Computed properties of Cd3BiPAs2 (P-6m2)

This crystal was modelled from Mg3BiPAs2 (P-6m2; itself a randomly generated crystal) by replacing Mg by Cd.

Method
r2SCAN: meta-GGA DFT (VASP), gave the structure
LDA: plane-wave DFT (GPAW), relaxed for itself
PET-MAD-S 1.6: machine-learned potential, relaxed for itself
PBE: plane-wave DFT (VASP), relaxed for itself

Computing times, on virtual CPUs of a shared server
Method | k-points | One run
r2SCAN (VASP) | 10×10×4 | not given
r2SCAN (GPAW) | 10×10×4 | 7 min on 4 CPUs
LDA (GPAW) | 10×10×4 | 2 min on 2 CPUs
PBE (VASP) | 10×10×4 | not given
revTPSS (VASP) | 10×10×4 | not given
PET-MAD-S 1.6 | n/a | under 1 s on 1 CPU
One run is the wall time to compute the 7-atom cell from scratch, at fixed geometry with those k-points, plus any analysis of its bands, orbitals and charges, which differs between methods.

A machine-learned potential finds that this structure, once disturbed, distorts and gains at least 51 meV per atom. The density of states is a broadened average over interpolated bands, and can be 20% or more from the value at the Fermi level itself. The formation energy's elemental references include orthorhombic P.

Structure
{"space_group": "P-6m2 (No. 187)", "abc_angstrom": [4.694, 4.694, 11.162], "angles": [90, 90, 120], "sites": [["Cd", "1f", 0.6667, 0.3333, 0.5], ["Cd", "2g", 0, 0, 0.2483], ["P", "1a", 0, 0, 0], ["As", "2i", 0.6667, 0.3333, 0.2747], ["Bi", "1e", 0.6667, 0.3333, 0]]}

Stability
At 0 K, PET-MAD-S 1.6 finds a vibration that is very soft or unstable. In r2SCAN it is unstable against its elements.

Properties
Method | Formation energy (eV/atom) | Volume per atom (Å³) | Density of states at E_F (states/eV per atom)
r2SCAN | 0.052 | 30.42 | 0.16
LDA | 0.169 | 28.60 | 0.21
PET-MAD-S 1.6 | 0.065 | 30.10 | n/a
PBE | 0.067 | 31.35 | 0.22

It has no band gap in r2SCAN.